Relaxed surfaces of KNbSe2 (P63/mmc)

Miller indices refer to the conventional cell with roughly a = 3.6 Å, c = 16.1 Å. A slab's termination, or an adsorbate's site, needn't be the most stable one. Unless it was free, the lattice is the bulk crystal's, which may come from another functional.

A (0001) slab (2 K, 2 Nb and 4 Se atoms), relaxed in r2SCAN+rVV10 with the first 3 atoms held:
8
Lattice="3.6084 0 0 -1.8042 3.125 0 0 0 29.1688" pbc="T T F"
K 0 0 13.394
Se 1.804 1.042 15.775
Nb 0 2.083 17.391
Se 0 2.083 7.82
Nb 1.804 1.042 9.406
Se 0 2.083 11.035
Se 1.804 1.042 19.012
K 0 0 21.366
